Relaxed surfaces of Be2Si2As3P (C2)

Miller indices refer to the conventional cell with roughly a = 11.8 Å, b = 5.3 Å, c = 5.3 Å, beta = 116.4°. A slab's termination, or an adsorbate's site, needn't be the most stable one. Unless it was free, the lattice is the bulk crystal's, which may come from another functional.

A (30-1) slab (15 As, 10 Be, 5 P and 10 Si atoms), relaxed in r2SCAN:
40
Lattice="5.283 0 0 0 14.9217 0 0 0 21.4613" pbc="T T F"
As 1.316 3.705 6.727
As 1.304 7.422 6.824
As 1.312 11.239 6.827
P 1.399 0.003 6.873
Be 2.367 1.827 7.356
Be 2.401 13.151 7.384
Si 2.436 5.482 7.48
Si 2.426 9.321 7.48
Si 0.216 0.037 8.708
As 4.136 1.969 8.705
Be 0.176 3.807 8.796
P 4.166 5.579 8.908
Be 0.086 7.376 8.879
Si 0.139 11.226 8.886
As 4.019 13.101 8.864
As 4.133 9.247 8.992
Si 2.841 1.883 10.685
As 1.379 3.739 10.731
As 1.42 7.489 10.691
P 1.486 11.199 10.731
Be 2.677 13.04 10.7
Si 2.841 5.595 10.776
Be 2.677 9.359 10.762
As 1.42 14.909 10.77
As 4.133 13.152 12.469
Be 0.086 0.101 12.582
P 4.166 1.898 12.554
As 4.019 9.298 12.597
Si 0.139 11.173 12.576
Be 0.176 3.67 12.665
As 4.136 5.508 12.756
Si 0.216 7.44 12.753
Si 2.436 1.995 13.981
Si 2.426 13.078 13.982
Be 2.367 5.65 14.105
Be 2.401 9.248 14.077
As 1.304 0.055 14.637
P 1.399 7.474 14.588
As 1.312 11.16 14.634
As 1.316 3.772 14.734

A (30-1) slab with CO added as an adsorbate (30 As, 20 Be, 1 C, 1 O, 10 P and 20 Si atoms), relaxed in r2SCAN with the first 48 atoms held:
82
Lattice="10.566 0 0 0 14.9217 0 0 0 21.4613" pbc="T T F"
As 1.316 3.705 5.477
As 6.599 3.705 5.477
P 1.399 0.003 5.623
P 6.682 0.003 5.623
As 1.304 7.422 5.574
As 6.587 7.422 5.574
As 1.312 11.239 5.577
As 6.595 11.239 5.577
Be 2.367 1.827 6.106
Be 7.65 1.827 6.106
Be 2.401 13.151 6.134
Be 7.684 13.151 6.134
Si 2.436 5.482 6.23
Si 7.719 5.482 6.23
Si 2.426 9.321 6.23
Si 7.709 9.321 6.23
Si 0.216 0.037 7.458
Si 5.499 0.037 7.458
As 4.136 1.969 7.455
As 9.419 1.969 7.455
Be 0.176 3.807 7.546
Be 5.459 3.807 7.546
Be 0.086 7.376 7.629
Be 5.369 7.376 7.629
Si 0.139 11.226 7.636
Si 5.422 11.226 7.636
As 4.019 13.101 7.614
As 9.302 13.101 7.614
P 4.166 5.579 7.658
P 9.449 5.579 7.658
As 4.133 9.247 7.742
As 9.416 9.247 7.742
Si 2.841 1.883 9.435
Si 8.124 1.883 9.435
As 1.42 7.489 9.441
As 6.703 7.489 9.441
Be 2.677 13.04 9.45
Be 7.96 13.04 9.45
As 1.379 3.739 9.481
As 6.662 3.739 9.481
Si 2.841 5.595 9.526
Si 8.124 5.595 9.526
Be 2.677 9.359 9.512
Be 7.96 9.359 9.512
P 1.486 11.199 9.481
P 6.769 11.199 9.481
As 1.42 14.909 9.52
As 6.703 14.909 9.52
As 4.129 13.148 11.225
As 9.423 13.146 11.221
Be 0.086 0.101 11.334
Be 5.367 0.097 11.332
P 4.166 1.897 11.302
P 9.448 1.898 11.303
As 3.985 9.297 11.342
As 9.309 9.297 11.348
Si 0.152 11.168 11.329
Si 5.413 11.161 11.322
Be 0.173 3.671 11.415
Be 5.457 3.671 11.414
As 4.132 5.509 11.509
As 9.42 5.514 11.509
Si 0.226 7.443 11.502
Si 5.485 7.45 11.492
Si 2.435 1.992 12.726
Si 7.718 1.997 12.73
Si 2.425 13.077 12.746
Si 7.71 13.081 12.728
Be 7.686 9.25 12.823
Be 2.36 5.645 12.865
Be 7.643 5.655 12.852
Be 2.592 9.24 13.099
P 6.67 7.482 13.329
As 1.303 0.058 13.388
As 6.588 0.057 13.385
P 1.38 7.454 13.356
As 1.303 11.168 13.397
As 6.599 11.16 13.375
As 1.311 3.766 13.482
As 6.598 3.774 13.484
C 3.482 9.241 14.597
O 3.936 9.223 15.631

A (30-1) slab with CO added as an adsorbate (30 As, 20 Be, 1 C, 1 O, 10 P and 20 Si atoms), relaxed in r2SCAN with the first 48 atoms held:
82
Lattice="10.566 0 0 0 14.9217 0 0 0 21.4613" pbc="T T F"
As 1.316 3.705 5.477
As 6.599 3.705 5.477
P 1.399 0.003 5.623
P 6.682 0.003 5.623
As 1.304 7.422 5.574
As 6.587 7.422 5.574
As 1.312 11.239 5.577
As 6.595 11.239 5.577
Be 2.367 1.827 6.106
Be 7.65 1.827 6.106
Be 2.401 13.151 6.134
Be 7.684 13.151 6.134
Si 2.436 5.482 6.23
Si 7.719 5.482 6.23
Si 2.426 9.321 6.23
Si 7.709 9.321 6.23
Si 0.216 0.037 7.458
Si 5.499 0.037 7.458
As 4.136 1.969 7.455
As 9.419 1.969 7.455
Be 0.176 3.807 7.546
Be 5.459 3.807 7.546
Be 0.086 7.376 7.629
Be 5.369 7.376 7.629
Si 0.139 11.226 7.636
Si 5.422 11.226 7.636
As 4.019 13.101 7.614
As 9.302 13.101 7.614
P 4.166 5.579 7.658
P 9.449 5.579 7.658
As 4.133 9.247 7.742
As 9.416 9.247 7.742
Si 2.841 1.883 9.435
Si 8.124 1.883 9.435
As 1.42 7.489 9.441
As 6.703 7.489 9.441
Be 2.677 13.04 9.45
Be 7.96 13.04 9.45
As 1.379 3.739 9.481
As 6.662 3.739 9.481
Si 2.841 5.595 9.526
Si 8.124 5.595 9.526
Be 2.677 9.359 9.512
Be 7.96 9.359 9.512
P 1.486 11.199 9.481
P 6.769 11.199 9.481
As 1.42 14.909 9.52
As 6.703 14.909 9.52
As 4.105 13.148 11.182
As 9.434 13.161 11.222
Be 5.357 0.086 11.33
P 4.162 1.892 11.31
P 9.45 1.907 11.303
As 4.018 9.3 11.349
As 9.302 9.305 11.35
Si 0.147 11.173 11.331
Si 5.413 11.186 11.317
Be 0.109 0.121 11.353
Be 0.176 3.682 11.415
Be 5.457 3.665 11.415
As 4.135 5.506 11.507
As 9.415 5.512 11.505
Si 0.212 7.442 11.5
Si 5.496 7.441 11.5
Si 2.438 1.998 12.749
Si 7.719 2.012 12.727
Si 7.72 13.086 12.724
Be 2.359 5.649 12.845
Be 2.404 9.236 12.837
Be 7.679 9.25 12.827
Be 7.648 5.66 12.856
Si 2.539 13.061 12.896
P 1.39 7.467 13.339
P 6.674 7.48 13.34
As 1.284 0.086 13.399
As 6.595 0.062 13.372
As 1.29 11.124 13.396
As 6.593 11.173 13.372
As 1.306 3.778 13.481
As 6.596 3.781 13.488
C 3.529 13.081 14.523
O 3.974 13.119 15.562

A (30-1) slab (30 As, 20 Be, 10 P and 20 Si atoms), relaxed in HSE06+D4 with the first 48 atoms held:
80
Lattice="10.566 0 0 0 14.9217 0 0 0 21.4613" pbc="T T F"
As 1.316 3.705 5.477
As 6.599 3.705 5.477
P 1.399 0.003 5.623
P 6.682 0.003 5.623
As 1.304 7.422 5.574
As 6.587 7.422 5.574
As 1.312 11.239 5.577
As 6.595 11.239 5.577
Be 2.367 1.827 6.106
Be 7.65 1.827 6.106
Be 2.401 13.151 6.134
Be 7.684 13.151 6.134
Si 2.436 5.482 6.23
Si 7.719 5.482 6.23
Si 2.426 9.321 6.23
Si 7.709 9.321 6.23
Si 0.216 0.037 7.458
Si 5.499 0.037 7.458
As 4.136 1.969 7.455
As 9.419 1.969 7.455
Be 0.176 3.807 7.546
Be 5.459 3.807 7.546
Be 0.086 7.376 7.629
Be 5.369 7.376 7.629
Si 0.139 11.226 7.636
Si 5.422 11.226 7.636
As 4.019 13.101 7.614
As 9.302 13.101 7.614
P 4.166 5.579 7.658
P 9.449 5.579 7.658
As 4.133 9.247 7.742
As 9.416 9.247 7.742
Si 2.841 1.883 9.435
Si 8.124 1.883 9.435
As 1.42 7.489 9.441
As 6.703 7.489 9.441
Be 2.677 13.04 9.45
Be 7.96 13.04 9.45
As 1.379 3.739 9.481
As 6.662 3.739 9.481
Si 2.841 5.595 9.526
Si 8.124 5.595 9.526
Be 2.677 9.359 9.512
Be 7.96 9.359 9.512
P 1.486 11.199 9.481
P 6.769 11.199 9.481
As 1.42 14.909 9.52
As 6.703 14.909 9.52
As 4.158 13.155 11.163
As 9.441 13.155 11.163
Be 0.079 0.104 11.298
Be 5.362 0.104 11.298
P 4.185 1.898 11.27
P 9.468 1.898 11.27
As 4.022 9.296 11.313
As 9.306 9.296 11.313
Si 0.133 11.17 11.292
Si 5.416 11.17 11.292
Be 0.168 3.67 11.384
Be 5.451 3.67 11.384
As 4.144 5.504 11.484
As 9.427 5.504 11.484
Si 0.208 7.439 11.469
Si 5.491 7.439 11.469
Si 2.427 1.998 12.642
Si 7.71 1.998 12.642
Si 2.421 13.087 12.618
Si 7.704 13.087 12.618
Be 2.361 5.653 12.801
Be 7.645 5.653 12.801
Be 2.395 9.257 12.766
Be 7.678 9.257 12.766
As 1.302 0.058 13.299
As 6.585 0.058 13.299
P 1.415 7.481 13.279
P 6.698 7.481 13.279
As 1.325 11.177 13.321
As 6.608 11.177 13.321
As 1.322 3.769 13.421
As 6.605 3.769 13.421

A (30-1) slab with CO added as an adsorbate (30 As, 20 Be, 1 C, 1 O, 10 P and 20 Si atoms), relaxed in HSE06+D4 with the first 48 atoms held:
82
Lattice="10.566 0 0 0 14.9217 0 0 0 21.4613" pbc="T T F"
As 1.316 3.705 5.477
As 6.599 3.705 5.477
P 1.399 0.003 5.623
P 6.682 0.003 5.623
As 1.304 7.422 5.574
As 6.587 7.422 5.574
As 1.312 11.239 5.577
As 6.595 11.239 5.577
Be 2.367 1.827 6.106
Be 7.65 1.827 6.106
Be 2.401 13.151 6.134
Be 7.684 13.151 6.134
Si 2.436 5.482 6.23
Si 7.719 5.482 6.23
Si 2.426 9.321 6.23
Si 7.709 9.321 6.23
Si 0.216 0.037 7.458
Si 5.499 0.037 7.458
As 4.136 1.969 7.455
As 9.419 1.969 7.455
Be 0.176 3.807 7.546
Be 5.459 3.807 7.546
Be 0.086 7.376 7.629
Be 5.369 7.376 7.629
Si 0.139 11.226 7.636
Si 5.422 11.226 7.636
As 4.019 13.101 7.614
As 9.302 13.101 7.614
P 4.166 5.579 7.658
P 9.449 5.579 7.658
As 4.133 9.247 7.742
As 9.416 9.247 7.742
Si 2.841 1.883 9.435
Si 8.124 1.883 9.435
As 1.42 7.489 9.441
As 6.703 7.489 9.441
Be 2.677 13.04 9.45
Be 7.96 13.04 9.45
As 1.379 3.739 9.481
As 6.662 3.739 9.481
Si 2.841 5.595 9.526
Si 8.124 5.595 9.526
Be 2.677 9.359 9.512
Be 7.96 9.359 9.512
P 1.486 11.199 9.481
P 6.769 11.199 9.481
As 1.42 14.909 9.52
As 6.703 14.909 9.52
As 9.447 13.15 11.166
As 4.153 13.151 11.169
Be 0.078 0.105 11.297
Be 5.358 0.101 11.295
P 4.185 1.898 11.269
P 9.467 1.9 11.269
As 3.987 9.295 11.305
As 9.313 9.296 11.313
Si 0.145 11.165 11.295
Si 5.404 11.158 11.284
Be 0.166 3.673 11.384
Be 5.45 3.671 11.383
As 4.14 5.505 11.487
As 9.427 5.509 11.486
Si 0.218 7.44 11.468
Si 5.476 7.449 11.458
Si 2.423 1.995 12.635
Si 7.71 2 12.64
Si 2.417 13.087 12.631
Si 7.702 13.09 12.61
Be 2.354 5.645 12.811
Be 7.637 5.658 12.798
Be 7.68 9.259 12.759
Be 2.578 9.254 13.029
As 1.298 0.059 13.298
As 6.582 0.059 13.294
P 1.401 7.461 13.293
P 6.686 7.489 13.27
As 1.318 11.184 13.332
As 6.609 11.176 13.308
As 1.317 3.761 13.42
As 6.605 3.771 13.42
C 3.501 9.241 14.512
O 4.011 9.209 15.51
